Relaxed structures: I-42d CuBSe2(101) on F-43m GaAs(110)

3 cells of CuBSe2(101) on 4 of GaAs(110), with [13-1] along [1-1-1]; the film is strained by +2.8% and +1.0% in the plane and −1.3% along its normal. The learned potential PET-MAD placed the film on the substrate, for up to three pairs of terminations. DFT then relaxed up to 6 Å on each side of the interface, with the rest of the substrate held and the rest of the film rigid, and the same atoms of each slab alone.

The interface (48 As, 24 B, 24 Cu, 48 Ga and 48 Se atoms), relaxed in r2SCAN+rVV10:
192
Lattice="7.9899 5.6497 0 -7.9899 5.6497 0 0 0 56" pbc="T T F"
As -0.008 1.229 7.465
As -4.003 6.878 7.465
As -0.008 6.878 7.465
As 3.987 6.878 7.465
Ga -2.005 2.421 8.134
Ga 1.99 2.421 8.134
Ga -2.005 8.071 8.134
Ga 1.99 8.071 8.134
Ga -0.001 0.015 9.618
Ga -3.996 5.665 9.618
Ga -0.001 5.665 9.618
Ga 3.994 5.665 9.618
As -5.995 4.246 9.718
As -2 4.246 9.718
As 1.995 4.246 9.718
As 5.99 4.246 9.718
As -0.001 1.387 11.684
Ga -1.998 2.811 11.716
Ga 1.997 2.811 11.716
As -3.996 7.037 11.684
As -0.001 7.037 11.684
As 3.994 7.037 11.684
Ga -1.998 8.46 11.716
Ga 1.997 8.46 11.716
Ga 0 0 13.697
As -5.992 4.237 13.697
As -1.998 4.237 13.697
As 1.998 4.237 13.697
As 5.992 4.237 13.697
Ga -3.995 5.65 13.697
Ga 0 5.65 13.697
Ga 3.995 5.65 13.697
As 0 1.412 15.695
Ga -1.998 2.825 15.695
Ga 1.998 2.825 15.695
As -3.995 7.062 15.695
As 0 7.062 15.695
As 3.995 7.062 15.695
Ga -1.998 8.475 15.695
Ga 1.997 8.475 15.695
Ga 0 0 17.692
As -5.992 4.237 17.692
As -1.998 4.237 17.692
As 1.998 4.237 17.692
As 5.992 4.237 17.692
Ga -3.995 5.65 17.692
Ga 0 5.65 17.692
Ga 3.995 5.65 17.692
As 0 1.412 19.69
Ga -1.998 2.825 19.69
Ga 1.998 2.825 19.69
As -3.995 7.062 19.69
As 0 7.062 19.69
As 3.995 7.062 19.69
Ga -1.998 8.475 19.69
Ga 1.997 8.475 19.69
Ga 0 0 21.687
As -5.992 4.237 21.687
As -1.998 4.237 21.687
As 1.998 4.237 21.687
As 5.992 4.237 21.687
Ga -3.995 5.65 21.687
Ga 0 5.65 21.687
Ga 3.995 5.65 21.687
As 0 1.412 23.685
Ga -1.998 2.825 23.685
Ga 1.998 2.825 23.685
As -3.995 7.062 23.685
As 0 7.062 23.685
As 3.995 7.062 23.685
Ga -1.998 8.475 23.685
Ga 1.997 8.475 23.685
As 5.994 4.269 25.633
Ga -0.003 0.043 25.711
As -1.996 4.221 25.707
As 2.006 4.21 25.713
Ga -4.005 5.622 25.653
Ga 0.011 5.609 25.652
Ga 3.987 5.665 25.698
As 1.978 9.898 25.655
Ga -1.998 8.392 27.506
As -4.022 7.048 27.626
As 0.004 7.039 27.609
Ga 1.96 8.457 27.61
As 4.012 7.126 27.694
As -0.017 1.462 27.774
Ga -2.012 2.91 27.799
Ga 2.035 2.871 27.791
Ga -0.092 10.94 29.392
Ga -4.157 5.543 29.522
Ga 4.056 5.475 29.469
Ga 0.04 5.609 29.58
As -2.077 9.597 29.562
As 1.947 9.732 29.664
As -2.006 4.341 29.841
As 2.037 4.206 29.859
Cu -2.9 8.33 31.284
Cu -1.133 2.927 31.512
Cu 2.03 8.353 31.455
Se 5.74 6.506 31.669
Se 0.675 6.545 31.847
Se -4.407 6.639 31.778
Cu -2.931 4.694 32.176
Cu 2.203 4.673 32.264
Cu -0.649 10.616 32.468
Se 0.836 2.85 33.028
Se 3.651 8.573 33.136
Se -1.647 8.575 33.249
B -5.679 6.957 33.406
B 4.915 6.914 33.491
B -0.362 6.931 33.563
Se -6.766 5.196 33.889
Se 3.799 5.147 33.97
Se -1.484 5.178 34.017
B -0.428 3.436 34.605
B 4.891 3.468 34.634
B 2.265 9.116 34.592
Se -1.756 1.83 35.015
Se -4.436 7.526 34.994
Se 0.967 7.507 35.05
Cu 7.623 5.644 35.643
Cu 2.258 5.622 35.707
Cu -3.094 5.674 35.698
Se 0.667 3.943 36.308
Se -4.659 3.973 36.31
Se -2 9.623 36.325
Cu -3.127 2.236 36.905
Cu 2.199 2.236 36.905
Cu -0.464 7.886 36.905
Se -7.084 6.02 37.65
Se -1.757 6.02 37.65
Se 3.569 6.02 37.65
B -5.756 4.415 38.027
B -0.429 4.415 38.027
B 4.897 4.415 38.027
Se -1.497 2.676 38.592
Se -4.16 8.325 38.592
Se 1.166 8.325 38.592
B -0.43 0.937 39.162
B -3.093 6.586 39.162
B 2.234 6.586 39.162
Se -4.421 4.981 39.54
Se 0.906 4.981 39.54
Se 6.232 4.981 39.54
Cu -3.12 3.114 40.283
Cu 2.206 3.114 40.283
Cu -0.457 8.763 40.283
Se 0.671 1.376 40.879
Se -1.992 7.026 40.879
Se 3.334 7.026 40.879
Cu -5.79 5.285 41.473
Cu -0.464 5.285 41.473
Cu 4.863 5.285 41.473
Se -1.757 3.419 42.218
Se 3.569 3.419 42.218
Se 0.906 9.069 42.218
B -0.429 1.814 42.595
B -3.092 7.464 42.595
B 2.234 7.464 42.595
Se -4.16 5.724 43.16
Se 1.166 5.724 43.16
Se 6.493 5.724 43.16
B -3.085 3.986 43.719
B 2.242 3.986 43.719
B -0.422 9.635 43.719
Se 0.905 2.405 44.111
Se -1.758 8.054 44.111
Se 3.568 8.054 44.111
Cu -5.785 6.206 44.878
Cu -0.458 6.206 44.878
Cu 4.868 6.205 44.878
Se -1.992 4.438 45.421
Se 3.335 4.438 45.421
Se 0.671 10.088 45.421
Cu -0.394 2.798 46.078
Cu -3.057 8.448 46.078
Cu 2.27 8.447 46.078
Se -4.344 6.566 46.751
Se 0.982 6.566 46.751
Se 6.309 6.566 46.751
B -3.065 4.799 47.153
B 2.261 4.799 47.153
B -0.402 10.449 47.153
B -6.047 6.959 47.648
B -0.721 6.959 47.648
B 4.606 6.959 47.648
Se -4.157 3.163 47.874
Se 1.169 3.163 47.874
Se -1.494 8.813 47.874
Se -7.061 5.495 48.546
Se -1.734 5.495 48.546
Se 3.592 5.495 48.546

The strained slab of I-42d CuBSe2(101) alone (24 B, 24 Cu and 48 Se atoms), relaxed in r2SCAN+rVV10:
96
Lattice="7.9899 5.6497 0 -7.9899 5.6497 0 0 0 30.24" pbc="T T F"
Se -5.038 6.405 6.633
Se 0.288 6.405 6.632
Se 5.615 6.404 6.631
Cu -0.496 1.889 6.891
Cu -3.159 7.538 6.892
Cu 2.167 7.538 6.891
Cu -3.365 5.081 7.697
Cu 1.962 5.081 7.696
Cu -0.701 10.731 7.696
Se 0.989 2.931 8.19
Se -1.674 8.58 8.192
Se 3.652 8.58 8.192
B -5.679 6.924 8.51
B -0.352 6.923 8.509
B 4.975 6.924 8.509
Se -6.818 5.2 9.087
Se -1.491 5.199 9.087
Se 3.835 5.2 9.087
B -0.436 3.464 9.671
B 4.89 3.465 9.671
B 2.227 9.115 9.671
Se -1.741 1.861 10.064
Se -4.403 7.511 10.065
Se 0.923 7.511 10.064
Cu -3.1 5.644 10.77
Cu 2.226 5.644 10.77
Cu 7.553 5.644 10.77
Se -4.663 3.945 11.38
Se 0.663 3.945 11.38
Se -2 9.595 11.38
Cu -3.128 2.221 11.97
Cu 2.198 2.221 11.97
Cu -0.465 7.871 11.97
Se -7.085 6.005 12.716
Se -1.758 6.005 12.716
Se 3.568 6.005 12.716
B -5.757 4.4 13.092
B -0.43 4.4 13.092
B 4.896 4.4 13.092
Se -1.498 2.66 13.658
Se -4.161 8.31 13.658
Se 1.165 8.31 13.658
B -0.43 0.921 14.228
B -3.094 6.571 14.228
B 2.233 6.571 14.228
Se -4.422 4.966 14.605
Se 0.905 4.966 14.605
Se 6.231 4.966 14.605
Cu -3.121 3.098 15.349
Cu 2.205 3.098 15.349
Cu -0.458 8.748 15.349
Se 0.67 1.361 15.944
Se -1.993 7.011 15.944
Se 3.333 7.011 15.944
Cu -5.792 5.27 16.539
Cu -0.465 5.27 16.539
Cu 4.862 5.27 16.539
Se -1.758 3.404 17.284
Se 3.568 3.404 17.284
Se 0.905 9.054 17.284
B -0.43 1.799 17.661
B -3.093 7.449 17.661
B 2.233 7.449 17.661
Se -4.161 5.709 18.226
Se 1.165 5.709 18.226
Se 6.492 5.709 18.226
B -3.086 3.97 18.785
B 2.241 3.97 18.785
B -0.423 9.62 18.785
Se 0.904 2.389 19.176
Se -1.759 8.039 19.176
Se 3.567 8.039 19.176
Cu -5.786 6.19 19.944
Cu -0.459 6.19 19.944
Cu 4.867 6.19 19.944
Se -1.993 4.423 20.486
Se 3.334 4.423 20.486
Se 0.67 10.072 20.486
Cu -0.394 2.783 21.144
Cu -3.058 8.432 21.144
Cu 2.269 8.432 21.144
Se -4.345 6.55 21.816
Se 0.981 6.55 21.816
Se 6.308 6.55 21.816
B -3.066 4.784 22.219
B 2.26 4.784 22.219
B -0.403 10.434 22.219
B -6.048 6.944 22.714
B -0.722 6.944 22.714
B 4.605 6.944 22.714
Se -4.158 3.148 22.939
Se 1.168 3.148 22.939
Se -1.495 8.798 22.939
Se -7.062 5.479 23.612
Se -1.735 5.479 23.612
Se 3.591 5.479 23.612

The interface (48 As, 24 B, 24 Cu, 48 Ga and 48 Se atoms), relaxed in r2SCAN+rVV10:
192
Lattice="7.9899 5.6497 0 -7.9899 5.6497 0 0 0 56" pbc="T T F"
As -0.008 1.229 7.497
As -4.003 6.878 7.497
As -0.008 6.878 7.497
As 3.987 6.878 7.497
Ga -2.005 2.421 8.166
Ga 1.99 2.421 8.166
Ga -2.005 8.071 8.166
Ga 1.99 8.071 8.166
Ga -0.001 0.015 9.65
Ga -3.996 5.665 9.65
Ga -0.001 5.665 9.65
Ga 3.994 5.665 9.65
As -5.995 4.246 9.75
As -2 4.246 9.75
As 1.995 4.246 9.75
As 5.99 4.246 9.75
As -0.001 1.387 11.716
Ga -1.998 2.811 11.748
Ga 1.997 2.811 11.748
As -3.996 7.037 11.716
As -0.001 7.037 11.716
As 3.994 7.037 11.716
Ga -1.998 8.46 11.748
Ga 1.997 8.46 11.748
Ga 0 0 13.73
As -5.992 4.237 13.73
As -1.998 4.237 13.73
As 1.998 4.237 13.73
As 5.992 4.237 13.73
Ga -3.995 5.65 13.73
Ga 0 5.65 13.73
Ga 3.995 5.65 13.73
As 0 1.412 15.727
Ga -1.998 2.825 15.727
Ga 1.998 2.825 15.727
As -3.995 7.062 15.727
As 0 7.062 15.727
As 3.995 7.062 15.727
Ga -1.998 8.475 15.727
Ga 1.997 8.475 15.727
Ga 0 0 17.725
As -5.992 4.237 17.725
As -1.998 4.237 17.725
As 1.998 4.237 17.725
As 5.992 4.237 17.725
Ga -3.995 5.65 17.725
Ga 0 5.65 17.725
Ga 3.995 5.65 17.725
As 0 1.412 19.722
Ga -1.998 2.825 19.722
Ga 1.998 2.825 19.722
As -3.995 7.062 19.722
As 0 7.062 19.722
As 3.995 7.062 19.722
Ga -1.998 8.475 19.722
Ga 1.997 8.475 19.722
Ga 0 0 21.72
As -5.992 4.237 21.72
As -1.998 4.237 21.72
As 1.998 4.237 21.72
As 5.992 4.237 21.72
Ga -3.995 5.65 21.72
Ga 0 5.65 21.72
Ga 3.995 5.65 21.72
As 0 1.412 23.717
Ga -1.998 2.825 23.717
Ga 1.998 2.825 23.717
As -3.995 7.062 23.717
As 0 7.062 23.717
As 3.995 7.062 23.717
Ga -1.998 8.475 23.717
Ga 1.997 8.475 23.717
As -2.004 4.227 25.746
As 2.024 4.283 25.693
Ga -3.988 5.641 25.721
Ga 4.031 5.647 25.69
As -1.98 9.851 25.728
As 1.982 9.884 25.693
Ga 0 11.288 25.67
Ga -0.021 5.657 25.766
As 0.051 1.57 27.528
Ga 2.124 2.82 27.624
As 3.919 7.14 27.611
Ga 1.886 8.524 27.717
Ga -2.031 2.819 27.774
As -3.952 7.012 27.758
Ga -1.967 8.455 27.766
As -0.02 6.958 27.875
Ga -7.683 5.764 29.377
As 6.117 4.626 29.45
Ga -4.167 5.351 29.568
Ga 3.968 5.8 29.606
As 2.193 4.104 29.711
As 1.833 9.666 29.819
As -2.109 4.069 29.923
Ga 0.06 5.359 29.854
Se 0.457 1.838 31.349
Se -2.194 7.598 31.294
B -1.866 9.523 31.269
Se 3.654 7.396 31.471
B 1.879 3.387 31.677
B -3.012 3.411 31.775
Se -4.255 5.193 32.246
Se 0.945 5.254 32.334
Se 6.398 5.018 32.788
B -3.305 6.937 32.881
B -0.678 1.285 32.957
B 2.158 6.955 32.995
Se 0.866 8.436 33.083
Se 3.234 2.825 33.197
Se -1.882 2.929 33.396
Cu -5.939 4.634 33.961
Cu -0.617 4.849 34.059
Cu 4.519 4.563 34.154
Se 0.521 0.782 34.619
Se -2.173 6.561 34.6
Se 3.211 6.404 34.677
Cu -0.441 8.209 35.065
Cu 2.021 2.545 35.237
Cu -3.317 2.544 35.256
Se -4.593 4.422 35.933
Se 6.091 4.329 35.995
Se 0.736 4.412 35.961
B -3.24 6.012 36.319
B 7.397 5.981 36.333
B 2.076 6.008 36.361
Se -1.663 2.074 36.905
Se -4.326 7.723 36.905
Se 1 7.723 36.905
B -0.596 3.813 37.475
B 4.731 3.813 37.475
B 2.068 9.462 37.475
Se -7.25 5.418 37.852
Se -1.923 5.418 37.852
Se 3.403 5.418 37.852
Cu 2.04 1.636 38.596
Cu -0.623 7.285 38.596
Cu 4.704 7.285 38.596
Se 0.505 3.373 39.191
Se -2.158 9.023 39.191
Se 3.168 9.023 39.191
Cu -3.293 5.114 39.786
Cu 2.033 5.114 39.786
Cu -0.63 10.764 39.786
Se -4.586 6.98 40.531
Se 0.74 6.98 40.531
Se 6.067 6.98 40.531
B -0.595 2.935 40.908
B -3.258 8.585 40.908
B 2.068 8.585 40.908
Se -1.663 4.675 41.473
Se 3.664 4.675 41.473
Se 1 10.324 41.473
B -5.922 6.414 42.044
B -0.596 6.414 42.044
B 4.731 6.414 42.044
Se 0.74 2.369 42.421
Se -1.923 8.019 42.421
Se 3.403 8.019 42.421
Cu -3.286 4.237 43.164
Cu 2.04 4.237 43.164
Cu -0.623 9.887 43.164
Se -4.828 5.953 43.753
Se 0.499 5.953 43.753
Se 5.825 5.952 43.753
Cu -0.619 2.014 44.349
Cu -3.282 7.664 44.349
Cu 2.044 7.664 44.349
Se -1.908 3.875 45.077
Se 3.419 3.875 45.077
Se 0.755 9.525 45.077
B -5.924 5.479 45.465
B -0.597 5.479 45.465
B 4.729 5.479 45.465
Se 0.998 1.567 46.024
Se -1.666 7.217 46.024
Se 3.661 7.217 46.024
B -3.195 3.281 46.631
B 2.131 3.28 46.631
B -0.532 8.93 46.631
Se -4.509 4.956 46.952
Se 0.818 4.956 46.952
Se 6.144 4.956 46.952
Cu -0.876 1.451 47.427
Cu -3.539 7.1 47.427
Cu 1.788 7.1 47.427
Cu -0.667 3.892 48.23
Cu 4.66 3.892 48.23
Cu 1.996 9.542 48.23
Se -2.541 2.757 48.505
Se 2.786 2.757 48.505
Se 0.123 8.407 48.505

The strained slab of I-42d CuBSe2(101) alone (24 B, 24 Cu and 48 Se atoms), relaxed in r2SCAN+rVV10:
96
Lattice="7.9899 5.6497 0 -7.9899 5.6497 0 0 0 30.24" pbc="T T F"
Se 0.776 1.879 6.643
Se -1.888 7.528 6.646
Se 3.439 7.528 6.644
Se -4.29 5.182 7.308
Se 1.038 5.183 7.308
Se 6.365 5.183 7.308
B -3.538 3.319 7.583
B 1.789 3.319 7.583
B -0.874 8.969 7.583
B -0.541 1.164 8.029
B -3.206 6.812 8.029
B 2.121 6.812 8.029
Se -1.809 2.924 8.421
Se 3.518 2.924 8.421
Se 0.855 8.574 8.421
Cu -5.854 4.804 9.089
Cu -0.527 4.804 9.089
Cu 4.8 4.804 9.089
Se 0.526 0.8 9.757
Se -2.137 6.449 9.757
Se 3.19 6.449 9.757
Cu -3.257 2.581 10.258
Cu 2.07 2.581 10.258
Cu -0.594 8.231 10.258
Se -4.568 4.42 11.067
Se 0.758 4.42 11.067
Se 6.085 4.42 11.067
B -3.231 6.004 11.453
B 2.096 6.004 11.453
B 7.422 6.004 11.453
Se -1.651 2.092 12.011
Se -4.314 7.742 12.011
Se 1.013 7.742 12.011
B -0.583 3.831 12.581
B 4.743 3.831 12.581
B 2.08 9.481 12.581
Se -7.238 5.437 12.959
Se -1.911 5.437 12.959
Se 3.415 5.436 12.959
Cu 2.053 1.654 13.702
Cu -0.611 7.304 13.702
Cu 4.716 7.304 13.702
Se 0.517 3.391 14.297
Se -2.146 9.041 14.297
Se 3.181 9.041 14.297
Cu -3.281 5.133 14.892
Cu 2.046 5.133 14.892
Cu -0.618 10.782 14.892
Se -4.574 6.998 15.637
Se 0.752 6.998 15.637
Se 6.079 6.998 15.637
B -0.583 2.954 16.014
B -3.246 8.603 16.014
B 2.08 8.603 16.014
Se -1.651 4.693 16.579
Se 3.676 4.693 16.579
Se 1.013 10.343 16.579
B -5.91 6.432 17.149
B -0.583 6.432 17.149
B 4.743 6.432 17.149
Se 0.752 2.388 17.527
Se -1.911 8.038 17.527
Se 3.415 8.038 17.527
Cu -3.274 4.255 18.27
Cu 2.052 4.255 18.27
Cu -0.611 9.905 18.27
Se -4.815 5.971 18.859
Se 0.511 5.971 18.859
Se 5.838 5.971 18.859
Cu -0.607 2.033 19.455
Cu -3.27 7.682 19.455
Cu 2.056 7.682 19.455
Se -1.896 3.893 20.183
Se 3.431 3.893 20.183
Se 0.768 9.543 20.183
B -5.912 5.497 20.571
B -0.585 5.497 20.571
B 4.742 5.497 20.571
Se 1.01 1.586 21.131
Se -1.653 7.235 21.131
Se 3.673 7.235 21.131
B -3.183 3.299 21.737
B 2.143 3.299 21.737
B -0.52 8.949 21.737
Se -4.497 4.975 22.058
Se 0.83 4.974 22.058
Se 6.156 4.974 22.058
Cu -0.864 1.469 22.534
Cu -3.527 7.119 22.534
Cu 1.8 7.119 22.534
Cu -0.655 3.911 23.336
Cu 4.672 3.911 23.336
Cu 2.009 9.56 23.336
Se -2.528 2.775 23.611
Se 2.798 2.775 23.611
Se 0.135 8.425 23.611
